Relaxed structures from a DFT study of interstitial H near the interface of SiO2 on the polar faces of 4H-SiC

They can include metastable forms and reference structures, such as a clean host or a free molecule. Learned potentials proposed many of the starting structures, and made any amorphous part.

A periodic cell (C91H9O63Si120, charge -1), relaxed in r2SCAN:
283
Lattice="11.0972 0 0 -0.4268 11.089 0 -0.8096 0.6209 25.9901" pbc="T T T"
C 4.058 4.631 0.499
C 4.931 1.631 0.643
C 3.165 7.617 0.617
C 7.962 1.036 0.731
C 0.971 5.295 0.723
C 6.155 6.857 0.692
C 8.273 9.023 0.69
C 10.851 0.105 0.756
C 1.886 2.376 0.754
C 10.015 3.044 0.782
C 7.033 3.883 0.771
C 9.183 6.061 0.807
C 0.182 8.283 0.797
C 5.303 9.81 0.774
C 2.318 10.554 0.754
Si 3.626 2.893 1.227
Si 2.753 5.847 1.165
Si 6.595 2.168 1.341
Si 5.736 5.124 1.284
Si 7.852 7.317 1.34
Si 4.874 8.079 1.321
Si 1.895 8.812 1.335
Si 7.034 10.315 1.261
Si 1.459 0.654 1.372
Si 0.606 3.572 1.378
Si 8.738 4.311 1.382
Si -0.226 6.579 1.429
Si 9.981 9.493 1.367
Si 4.034 11.038 1.354
Si 9.634 1.358 1.488
C 2.751 5.836 3.122
C 6.595 2.144 3.23
C 3.621 2.891 3.158
C 5.729 5.104 3.188
C 7.876 7.312 3.226
C 4.878 8.065 3.209
C 1.906 8.798 3.226
C 7.035 10.305 3.185
C 4.036 11.029 3.235
C 1.469 0.661 3.255
C 9.603 1.38 3.325
C 0.62 3.602 3.258
C 8.736 4.349 3.256
C -0.22 6.565 3.284
C 10 9.513 3.252
Si 5.311 3.38 3.838
Si 2.342 4.118 3.818
Si 7.439 5.587 3.848
Si 4.449 6.334 3.819
Si 1.498 7.065 3.848
Si 6.592 8.564 3.83
Si 6.172 0.421 3.856
Si 3.186 1.171 3.852
Si 0.212 1.888 3.917
Si 8.3 2.625 3.885
Si 10.446 4.836 3.887
Si 9.582 7.797 3.883
Si 3.607 9.299 3.86
Si 0.619 10.018 3.875
Si 8.727 10.743 3.893
C 5.315 3.373 5.74
C 2.346 4.117 5.732
C 7.444 5.588 5.741
C 4.456 6.335 5.725
C 1.496 7.065 5.745
C 6.592 8.557 5.732
C 6.172 0.409 5.75
C 3.187 1.164 5.756
C 0.203 1.889 5.792
C 8.299 2.623 5.766
C 10.445 4.841 5.766
C 9.586 7.799 5.766
C 3.61 9.296 5.756
C 0.624 10.021 5.771
C 8.726 10.746 5.775
Si 1.484 0.66 6.405
Si 9.581 1.387 6.387
Si 6.588 2.13 6.379
Si 3.616 2.884 6.388
Si 0.642 3.621 6.383
Si 8.73 4.353 6.373
Si 5.732 5.103 6.362
Si 2.765 5.836 6.384
Si -0.214 6.57 6.373
Si 7.866 7.319 6.363
Si 4.887 8.059 6.372
Si 1.91 8.79 6.391
Si 10.013 9.524 6.4
Si 7.017 10.27 6.396
Si 4.04 11.018 6.392
C 8.734 4.351 8.248
C 5.73 5.104 8.245
C -0.209 6.574 8.248
C 7.865 7.325 8.238
C 1.484 0.662 8.293
C 9.581 1.384 8.258
C 6.585 2.119 8.261
C 3.618 2.878 8.287
C 0.648 3.621 8.259
C 2.763 5.834 8.281
C 4.89 8.057 8.267
C 1.911 8.79 8.281
C 10.015 9.528 8.283
C 7.017 10.273 8.287
C 4.039 11.013 8.288
Si 6.996 3.851 8.844
Si 9.165 6.107 8.833
Si 7.878 0.911 8.923
Si 4.887 1.643 8.948
Si 1.914 2.394 8.931
Si 10.042 3.1 8.856
Si 4.037 4.601 8.926
Si 1.057 5.339 8.919
Si 6.167 6.824 8.897
Si 3.193 7.558 8.926
Si 0.202 8.294 8.909
Si 8.3 9.039 8.911
Si 5.312 9.776 8.931
Si 2.337 10.515 8.925
Si -0.66 11.259 8.915
C 10.055 3.088 10.715
C 6.988 3.841 10.693
C 9.165 6.112 10.68
C 7.883 0.915 10.831
C 1.912 2.401 10.834
C 4.041 4.601 10.831
C 1.055 5.335 10.827
C 6.169 6.823 10.791
C 3.198 7.558 10.83
C 0.199 8.288 10.796
C 8.299 9.038 10.802
C 5.314 9.775 10.834
C 2.334 10.515 10.812
C -0.663 11.268 10.803
C 4.885 1.64 10.875
Si 8.735 4.347 11.115
Si 1.478 0.667 11.423
Si 5.775 5.085 11.404
Si -0.255 6.554 11.411
Si 7.884 7.292 11.403
Si 1.903 8.79 11.436
Si 10.018 9.536 11.407
Si 9.592 1.42 11.466
Si 6.611 2.156 11.467
Si 3.606 2.891 11.514
Si 0.607 3.612 11.469
Si 2.769 5.835 11.474
Si 4.906 8.052 11.486
Si 7.024 10.273 11.457
Si 4.029 10.987 11.504
C 8.742 4.331 12.837
C 1.485 0.666 13.275
C 5.82 5.071 13.278
C -0.286 6.527 13.306
C 7.903 7.264 13.295
C 1.885 8.785 13.306
C 10.022 9.552 13.27
C 7.025 10.275 13.339
C 9.592 1.447 13.438
C 6.625 2.17 13.392
C 0.567 3.613 13.416
C 2.787 5.847 13.378
C 4.925 8.044 13.425
C 4.028 10.966 13.426
C 3.589 2.908 13.469
Si 7.64 5.431 13.814
Si 8.36 2.873 13.901
Si 10.199 4.786 13.865
Si 1.42 7.064 13.916
Si 9.596 7.812 13.866
Si 0.625 10.033 13.898
Si 8.735 10.772 13.941
Si 6.177 0.424 14.002
Si 3.173 1.134 13.983
Si 0.235 1.858 14.014
Si 5.353 3.405 13.982
Si 4.562 6.286 13.952
Si 6.669 8.524 13.989
Si 2.25 4.178 14.057
Si 3.559 9.194 14.082
C 8.724 4.403 15.162
H 1.237 7.137 15.356
O 9.532 7.956 15.487
O 0.682 10.195 15.537
O 6.084 0.461 15.61
O 2.967 1.017 15.61
O 5.515 3.619 15.604
O 4.811 6.137 15.571
O 6.999 8.578 15.611
O 8.751 10.532 15.566
O 0.446 1.633 15.67
O 1.982 4.424 15.668
O 3.323 8.885 15.681
Si 1.552 0.514 16.25
H 8.702 4.445 16.247
Si 8.495 9.03 16.167
Si 5.182 4.892 16.56
O 2.39 6.697 17.044
H 10.441 1.78 17.12
Si 2.381 5.098 17.105
Si 6.325 0.788 17.179
O 7.538 1.88 17.245
Si 3.081 8.186 17.172
O 3.862 4.537 17.418
O 6.267 5.216 17.701
O 8.839 8.991 17.709
O 5.014 1.581 17.756
O 1.258 11.438 17.839
O 4.514 7.934 17.853
O 6.365 10.506 17.902
O 10.074 1.621 18
H 4.171 10.137 17.967
O 1.966 8.959 18.079
O 1.48 4.543 18.331
Si 8.641 2.24 18.369
O 8.754 3.862 18.512
Si 5.367 9.246 18.494
O 8.879 6.572 18.745
Si 8.26 8.085 18.926
O 6.681 8.181 18.867
Si 1.485 10.236 18.949
Si 4.567 2.224 19.171
O 2.98 2.576 19.28
Si 5.861 5.06 19.309
Si 8.686 5.154 19.495
O 5.419 3.525 19.553
Si 1.874 3.678 19.659
H 4.833 5.992 19.749
O 0.046 10.014 19.66
O 8.155 1.554 19.76
O 4.991 9.526 20.085
O 0.512 3.002 20.227
O 7.219 5.235 20.179
O 2.518 10.55 20.178
O 4.931 1.13 20.288
O 8.92 8.684 20.283
O 9.807 4.926 20.644
Si 4.082 10.704 20.655
Si 10.032 9.726 20.793
O 2.421 4.651 20.878
Si 8.65 1.223 21.255
Si -0.54 3.644 21.294
O 9.259 11.063 21.302
O 9.483 2.538 21.747
O 1.051 6.727 21.745
O -0.302 9.035 22.063
O 7.333 0.96 22.193
Si 1.641 5.27 22.161
O 4.477 10.694 22.247
O 0.391 4.258 22.504
Si 0.171 7.662 22.731
Si 5.609 11.531 23.044
O 9.962 6.796 23.198
O 2.525 5.534 23.501
O 5.24 1.582 23.854
O 1.118 7.944 24.031
O 8.83 4.461 24.106
O 4.084 3.7 24.219
O 9.779 2.033 24.319
O 5.082 5.981 24.312
O 3.925 8.165 24.265
O 6.673 8.243 24.278
O 2.4 10.115 24.342
O 8.713 10.371 24.331
O 6.166 10.659 24.285
O 0.003 11.227 24.333
O 2.621 1.58 24.367
Si 9.596 5.878 24.463
Si 3.668 5.181 24.593
Si 4.075 2.204 24.744
Si 5.317 7.508 24.81
Si 2.43 8.555 24.751
Si 7.31 9.674 24.819
Si 1.503 11.314 24.899
Si 9.635 11.621 24.877
Si 8.805 3.119 25.041
O 7.456 2.135 25.326
O -0.089 5.661 25.284
O 8.557 6.766 25.351
H 0.994 3.008 25.649
H 6.254 4.491 25.666
H -0.646 8.854 25.692
H 4.464 10.445 25.671

A periodic cell (C91H9O63Si120, charge -1), relaxed in r2SCAN:
283
Lattice="11.0972 0 0 -0.4268 11.089 0 -0.8096 0.6209 25.9901" pbc="T T T"
C 4.05 4.633 0.495
C 4.922 1.633 0.641
C 3.16 7.621 0.62
C 7.952 1.036 0.731
C 0.961 5.296 0.721
C 6.148 6.86 0.69
C 8.265 9.025 0.689
C 2.309 10.557 0.749
C 10.842 0.108 0.754
C 1.877 2.379 0.75
C 10.004 3.046 0.778
C 7.025 3.886 0.767
C 9.173 6.063 0.808
C 0.174 8.286 0.793
C 5.295 9.813 0.771
Si 3.617 2.897 1.227
Si 2.744 5.85 1.164
Si 6.588 2.172 1.34
Si 5.729 5.127 1.284
Si 7.844 7.319 1.342
Si 4.868 8.082 1.323
Si 1.887 8.815 1.335
Si 7.025 10.317 1.264
Si 1.451 0.658 1.37
Si 0.597 3.574 1.377
Si 8.729 4.313 1.383
Si -0.234 6.582 1.426
Si 9.973 9.496 1.367
Si 4.026 11.04 1.353
Si 9.625 1.36 1.489
C 2.745 5.841 3.117
C 1.463 0.667 3.25
C 6.589 2.149 3.226
C 3.614 2.897 3.154
C 5.723 5.11 3.184
C 7.87 7.318 3.224
C 4.873 8.07 3.206
C 1.899 8.804 3.222
C 9.994 9.519 3.248
C 7.029 10.31 3.183
C 4.03 11.034 3.231
C 9.597 1.385 3.322
C 0.613 3.606 3.254
C 8.73 4.354 3.254
C -0.227 6.57 3.278
Si 3.18 1.177 3.85
Si 5.305 3.385 3.836
Si 2.336 4.124 3.816
Si 7.434 5.593 3.848
Si 4.444 6.34 3.817
Si 1.491 7.071 3.844
Si 6.587 8.569 3.831
Si 6.166 0.427 3.855
Si 0.205 1.893 3.915
Si 8.294 2.631 3.885
Si 10.44 4.842 3.885
Si 9.577 7.803 3.882
Si 3.602 9.305 3.858
Si 0.613 10.025 3.873
Si 8.721 10.749 3.893
C 6.169 0.417 5.745
C 3.182 1.173 5.75
C 5.312 3.381 5.734
C 2.341 4.125 5.725
C 7.442 5.596 5.737
C 4.452 6.344 5.719
C 1.491 7.074 5.737
C 6.589 8.566 5.728
C 3.606 9.304 5.75
C 0.199 1.897 5.786
C 8.296 2.632 5.763
C 10.441 4.85 5.761
C 9.584 7.808 5.762
C 0.619 10.03 5.765
C 8.722 10.755 5.772
Si 1.48 0.669 6.401
Si 9.578 1.396 6.387
Si 6.586 2.138 6.377
Si 3.612 2.893 6.383
Si 0.638 3.63 6.379
Si 8.727 4.362 6.372
Si 5.73 5.112 6.356
Si 2.76 5.845 6.377
Si -0.217 6.579 6.37
Si 7.865 7.328 6.362
Si 4.884 8.068 6.368
Si 1.906 8.799 6.386
Si 10.009 9.533 6.398
Si 7.014 10.279 6.396
Si 4.036 11.027 6.386
C 8.734 4.361 8.245
C 5.732 5.117 8.234
C -0.211 6.584 8.243
C 7.866 7.337 8.234
C 1.48 0.674 8.284
C 9.579 1.395 8.255
C 6.585 2.131 8.255
C 3.616 2.89 8.276
C 0.645 3.632 8.252
C 2.759 5.846 8.269
C 4.889 8.069 8.259
C 1.908 8.801 8.272
C 10.013 9.54 8.277
C 7.016 10.284 8.284
C 4.037 11.024 8.277
Si 6.996 3.862 8.841
Si 9.165 6.117 8.832
Si 7.879 0.922 8.924
Si 4.886 1.654 8.939
Si 1.911 2.407 8.924
Si 10.043 3.109 8.859
Si 4.038 4.618 8.909
Si 1.055 5.348 8.917
Si 6.168 6.837 8.889
Si 3.191 7.57 8.915
Si 0.199 8.305 8.904
Si 8.3 9.051 8.91
Si 5.31 9.79 8.927
Si 2.334 10.528 8.916
Si -0.662 11.271 8.914
C 10.057 3.098 10.717
C 6.991 3.854 10.688
C 9.166 6.123 10.678
C 7.887 0.928 10.831
C 1.914 2.418 10.818
C 4.048 4.628 10.802
C 1.056 5.343 10.824
C 6.175 6.839 10.781
C 3.199 7.574 10.812
C 0.195 8.299 10.788
C 8.302 9.053 10.802
C 5.312 9.793 10.829
C 2.331 10.53 10.795
C -0.664 11.28 10.799
C 4.887 1.655 10.859
Si 8.739 4.357 11.116
Si 1.477 0.685 11.417
Si 5.778 5.103 11.393
Si -0.252 6.565 11.409
Si 7.889 7.307 11.4
Si 1.901 8.804 11.416
Si 10.022 9.551 11.414
Si 9.599 1.431 11.482
Si 6.611 2.167 11.458
Si 3.612 2.923 11.475
Si 0.61 3.616 11.483
Si 2.771 5.852 11.458
Si 4.907 8.066 11.468
Si 7.025 10.287 11.455
Si 4.018 11.006 11.495
C 8.749 4.34 12.838
C 1.49 0.688 13.252
C 5.827 5.095 13.271
C -0.28 6.537 13.306
C 7.911 7.28 13.293
C 1.882 8.796 13.272
C 10.031 9.569 13.281
C 7.025 10.287 13.34
C 6.625 2.181 13.386
C 3.605 2.968 13.384
C 0.573 3.61 13.437
C 2.79 5.869 13.359
C 4.928 8.06 13.401
C 4.007 10.995 13.424
C 9.6 1.457 13.455
Si 7.647 5.444 13.81
Si 3.156 1.23 13.936
Si 8.368 2.877 13.897
Si 5.35 3.423 13.945
Si 10.211 4.787 13.868
Si 4.558 6.307 13.935
Si 1.429 7.083 13.9
Si 9.609 7.826 13.863
Si 0.651 10.068 13.899
Si 6.162 0.434 13.977
Si 2.255 4.196 14.039
Si 6.667 8.534 13.973
Si 3.546 9.201 14.038
Si 8.741 10.788 13.951
Si 0.259 1.833 14.114
C 8.722 4.414 15.16
H 1.257 7.146 15.345
O 2.912 1.463 15.515
O 9.537 7.949 15.496
O 0.786 10.193 15.512
O 6.054 0.437 15.593
O 5.492 3.615 15.582
O 4.797 6.152 15.564
O 6.987 8.563 15.609
O 3.318 8.762 15.609
O 8.726 10.52 15.579
O 0.461 1.521 15.71
O 2.009 4.499 15.651
Si 8.486 9.013 16.147
H 8.702 4.454 16.245
Si 1.913 0.394 16.352
Si 5.17 4.892 16.524
H 2.756 10.74 16.7
H 10.506 1.584 17.089
Si 2.387 5.12 17.103
O 2.419 6.729 17.132
Si 2.99 8.258 17.135
Si 6.212 0.773 17.15
O 7.456 1.793 17.296
O 3.87 4.555 17.425
O 6.266 5.24 17.659
O 8.745 8.969 17.718
O 4.902 1.526 17.751
O 4.451 8.247 17.826
O 10.027 1.531 17.944
O 6.051 10.435 17.889
O 1.477 0.444 17.959
O 1.94 9.019 18.122
Si 8.632 2.155 18.348
O 1.476 4.554 18.319
O 8.728 3.784 18.507
Si 5.54 9.09 18.642
O 8.934 6.496 18.703
Si 8.351 7.994 18.941
O 6.736 8.056 18.996
Si 1.404 10.308 18.969
Si 4.539 2.227 19.163
O 2.973 2.595 19.302
Si 5.867 5.041 19.257
O 5.45 3.502 19.488
Si 8.691 5.082 19.471
Si 1.852 3.689 19.646
H 4.832 5.966 19.709
O 0.02 9.97 19.733
O 8.153 1.48 19.756
O 4.887 9.559 20.033
O 7.219 5.237 20.132
O 0.502 2.991 20.21
O 2.483 10.607 20.185
O 4.934 1.148 20.292
O 8.958 8.592 20.307
O 9.785 4.88 20.642
Si 4.026 10.75 20.677
O 2.397 4.66 20.867
Si 10.017 9.683 20.855
Si 8.632 1.187 21.26
Si -0.543 3.609 21.292
O 9.192 10.991 21.339
O 9.49 2.489 21.736
O 1.028 6.718 21.756
O -0.326 9.024 22.136
O 7.307 0.96 22.192
Si 1.623 5.259 22.162
O 4.472 10.683 22.243
O 0.382 4.233 22.498
Si 0.159 7.637 22.767
Si 5.597 11.531 23.055
O 9.944 6.771 23.201
O 2.514 5.52 23.497
O 5.217 1.578 23.849
O 8.808 4.451 24.1
O 1.116 7.912 24.056
O 4.081 3.701 24.216
O 9.763 2.032 24.315
O 5.068 5.986 24.303
O 3.919 8.172 24.263
O 6.664 8.245 24.272
O 2.374 10.108 24.329
O 8.698 10.374 24.329
O 6.152 10.654 24.287
O -0.01 11.233 24.328
O 2.611 1.578 24.362
Si 9.574 5.862 24.471
Si 3.659 5.18 24.594
Si 4.06 2.207 24.748
Si 5.308 7.51 24.812
Si 2.423 8.553 24.76
Si 7.302 9.673 24.824
Si 1.49 11.313 24.897
Si 9.624 11.623 24.879
Si 8.789 3.114 25.042
O 7.441 2.131 25.323
O -0.107 5.652 25.283
O 8.536 6.758 25.349
H 0.986 3.013 25.645
H 6.248 4.494 25.662
H -0.654 8.86 25.687
H 4.455 10.446 25.669

A periodic cell (C91H9O63Si120, charge -1), relaxed in r2SCAN:
283
Lattice="11.0972 0 0 -0.4268 11.089 0 -0.8096 0.6209 25.9901" pbc="T T T"
C 4.065 4.637 0.493
C 4.939 1.635 0.638
C 3.174 7.624 0.616
C 7.968 1.044 0.725
C 1.891 2.381 0.748
C 0.977 5.301 0.718
C 6.164 6.864 0.69
C 8.287 9.023 0.702
C 2.324 10.561 0.747
C 10.857 0.109 0.754
C 10.02 3.05 0.777
C 7.037 3.889 0.767
C 9.19 6.066 0.802
C 0.19 8.288 0.794
C 5.308 9.815 0.772
Si 3.632 2.898 1.219
Si 2.758 5.854 1.157
Si 6.6 2.174 1.337
Si 5.741 5.13 1.279
Si 7.859 7.319 1.342
Si 4.88 8.084 1.319
Si 1.902 8.818 1.329
Si 7.04 10.32 1.252
Si 4.039 11.043 1.349
Si 1.465 0.659 1.367
Si 0.611 3.579 1.371
Si 8.743 4.316 1.375
Si -0.22 6.584 1.423
Si 9.991 9.498 1.368
Si 9.64 1.363 1.482
C 2.753 5.841 3.116
C 1.471 0.666 3.249
C 6.596 2.149 3.226
C 3.622 2.896 3.151
C 5.73 5.109 3.183
C 7.878 7.315 3.226
C 4.88 8.069 3.206
C 1.908 8.803 3.221
C 7.036 10.309 3.179
C 4.037 11.034 3.23
C 9.604 1.385 3.319
C 0.622 3.606 3.252
C 8.738 4.354 3.251
C -0.219 6.569 3.278
C 10.004 9.518 3.251
Si 6.173 0.426 3.85
Si 3.187 1.176 3.846
Si 5.311 3.384 3.832
Si 2.343 4.123 3.811
Si 7.439 5.591 3.844
Si 4.45 6.338 3.813
Si 1.499 7.069 3.841
Si 6.593 8.568 3.825
Si 0.212 1.892 3.91
Si 8.3 2.629 3.878
Si 10.447 4.841 3.881
Si 9.583 7.801 3.879
Si 3.609 9.304 3.854
Si 0.622 10.023 3.871
Si 8.727 10.747 3.887
C 6.169 0.413 5.744
C 5.311 3.377 5.734
C 2.342 4.121 5.725
C 7.44 5.591 5.737
C 4.453 6.339 5.719
C 1.492 7.069 5.738
C 6.588 8.561 5.726
C 3.184 1.169 5.75
C 0.2 1.893 5.785
C 8.295 2.627 5.76
C 10.441 4.845 5.76
C 9.583 7.802 5.761
C 3.607 9.3 5.75
C 0.621 10.025 5.766
C 8.722 10.75 5.769
Si 1.481 0.664 6.397
Si 9.577 1.391 6.378
Si 6.583 2.134 6.371
Si 3.612 2.889 6.38
Si 0.638 3.624 6.374
Si 8.726 4.357 6.366
Si 5.727 5.107 6.355
Si 2.761 5.84 6.376
Si -0.218 6.574 6.365
Si 7.862 7.322 6.357
Si 4.883 8.063 6.366
Si 1.907 8.793 6.384
Si 10.009 9.527 6.392
Si 7.013 10.273 6.389
Si 4.036 11.022 6.384
C 9.572 1.388 8.249
C 8.726 4.354 8.241
C 5.721 5.107 8.239
C -0.217 6.577 8.241
C 7.857 7.327 8.232
C 1.476 0.666 8.284
C 6.576 2.123 8.253
C 3.61 2.881 8.279
C 0.64 3.625 8.252
C 2.756 5.837 8.274
C 4.882 8.06 8.261
C 1.904 8.792 8.273
C 10.006 9.53 8.274
C 7.008 10.275 8.279
C 4.031 11.016 8.28
Si 10.034 3.103 8.847
Si 6.987 3.854 8.836
Si 9.157 6.11 8.826
Si 7.868 0.913 8.912
Si 4.877 1.646 8.94
Si 1.905 2.397 8.922
Si 4.028 4.603 8.919
Si 1.049 5.343 8.911
Si 6.158 6.827 8.89
Si 3.185 7.56 8.918
Si 0.193 8.296 8.899
Si 8.29 9.041 8.901
Si 5.302 9.779 8.924
Si 2.328 10.518 8.915
Si -0.669 11.262 8.903
C 10.042 3.091 10.705
C 6.976 3.842 10.685
C 9.154 6.115 10.673
C 7.868 0.916 10.818
C 1.9 2.405 10.823
C 4.029 4.602 10.826
C 1.045 5.339 10.818
C 6.156 6.824 10.786
C 3.186 7.56 10.822
C 0.186 8.29 10.786
C 8.284 9.04 10.792
C 5.298 9.776 10.829
C 2.32 10.517 10.801
C -0.677 11.269 10.789
C 4.871 1.643 10.868
Si 8.723 4.35 11.105
Si 1.464 0.67 11.407
Si 9.576 1.42 11.449
Si 5.762 5.086 11.397
Si -0.265 6.556 11.402
Si 7.872 7.294 11.394
Si 1.89 8.792 11.425
Si 10.002 9.537 11.392
Si 7.008 10.275 11.447
Si 6.597 2.156 11.454
Si 3.59 2.892 11.509
Si 0.595 3.617 11.457
Si 2.758 5.838 11.468
Si 4.891 8.052 11.48
Si 4.011 10.991 11.495
C 8.727 4.334 12.828
C 1.462 0.671 13.253
C 5.805 5.069 13.274
C -0.296 6.528 13.301
C 7.888 7.264 13.287
C 1.868 8.787 13.294
C 10 9.551 13.252
C 7.005 10.276 13.332
C 9.569 1.447 13.412
C 6.609 2.167 13.38
C 0.552 3.618 13.401
C 2.775 5.85 13.375
C 4.906 8.044 13.425
C 4.005 10.972 13.418
C 3.569 2.908 13.469
Si 7.625 5.43 13.807
Si 8.345 2.871 13.884
Si 10.185 4.785 13.856
Si 1.409 7.068 13.912
Si 9.584 7.812 13.85
Si 0.602 10.039 13.875
Si 8.718 10.774 13.925
Si 6.153 0.425 13.989
Si 3.137 1.132 13.988
Si 0.208 1.863 13.986
Si 5.337 3.399 13.967
Si 4.551 6.284 13.954
Si 6.65 8.523 13.976
Si 2.23 4.183 14.053
Si 3.537 9.205 14.069
C 8.711 4.397 15.152
H 1.239 7.142 15.357
O 9.525 7.948 15.477
O 0.632 10.196 15.502
O 6.045 0.464 15.603
O 2.903 1.007 15.607
O 0.382 1.65 15.628
O 5.519 3.593 15.593
O 4.819 6.122 15.576
O 6.983 8.57 15.602
O 8.726 10.526 15.553
O 1.957 4.462 15.661
O 3.299 8.927 15.674
Si 8.483 9.019 16.135
Si 1.461 0.519 16.246
H 8.692 4.433 16.239
Si 5.172 4.856 16.549
Si 2.386 5.111 17.1
O 2.49 6.713 17.061
Si 6.238 0.791 17.171
H 10.445 1.763 17.169
Si 3.029 8.254 17.168
O 7.516 1.779 17.283
O 3.849 4.496 17.398
O 6.239 5.18 17.71
O 8.759 8.986 17.691
O 4.979 1.604 17.78
O 4.51 8.232 17.823
O 1.004 11.475 17.807
O 6.057 10.448 17.894
O 10.044 1.603 18.032
O 1.947 8.983 18.094
O 1.476 4.586 18.33
Si 8.611 2.191 18.4
O 8.69 3.818 18.531
H 3.051 10.999 18.552
O 8.911 6.519 18.73
Si 5.557 9.109 18.676
Si 8.399 8.048 18.955
O 6.787 8.117 19.046
Si 1.722 10.4 18.977
Si 4.5 2.171 19.222
O 2.931 2.576 19.279
Si 5.829 4.995 19.315
Si 8.659 5.114 19.505
O 5.383 3.472 19.592
Si 1.85 3.7 19.652
H 4.799 5.948 19.722
O 0.183 10.134 19.669
O 8.13 1.501 19.789
O 4.901 9.551 20.06
O 0.483 3.034 20.206
O 7.187 5.23 20.17
O 9.113 8.675 20.24
O 4.816 1.09 20.366
O 2.422 10.334 20.6
O 9.764 4.913 20.666
Si -0.903 9.779 20.763
Si 3.986 10.66 20.795
O 2.415 4.652 20.875
Si 8.684 1.19 21.273
Si -0.548 3.646 21.303
O 9.294 11.042 21.296
O 9.494 2.523 21.748
O 1.056 6.726 21.745
O -0.24 9.068 22.083
O 7.386 0.944 22.237
Si 1.641 5.271 22.162
O 4.599 10.612 22.311
O 0.389 4.259 22.504
Si 0.195 7.681 22.73
Si 5.666 11.529 23.09
O 9.975 6.819 23.196
O 2.535 5.524 23.497
O 5.248 1.586 23.836
O 1.137 7.929 24.043
O 8.84 4.473 24.099
O 4.113 3.709 24.221
O 9.774 2.035 24.318
O 5.092 5.994 24.306
O 3.936 8.175 24.265
O 6.676 8.267 24.27
O 2.407 10.121 24.339
O 8.741 10.358 24.338
O 0.015 11.25 24.326
O 2.636 1.59 24.361
O 6.211 10.707 24.369
Si 9.604 5.894 24.454
Si 3.682 5.186 24.589
Si 4.091 2.209 24.737
Si 2.44 8.562 24.749
Si 5.326 7.52 24.808
Si 7.338 9.675 24.839
Si 1.514 11.324 24.89
Si 9.646 11.626 24.875
Si 8.807 3.13 25.035
O 7.451 2.158 25.322
O -0.087 5.665 25.28
O 8.559 6.777 25.345
H 0.999 3.012 25.643
H 6.256 4.496 25.663
H -0.641 8.862 25.688
H 4.464 10.446 25.669
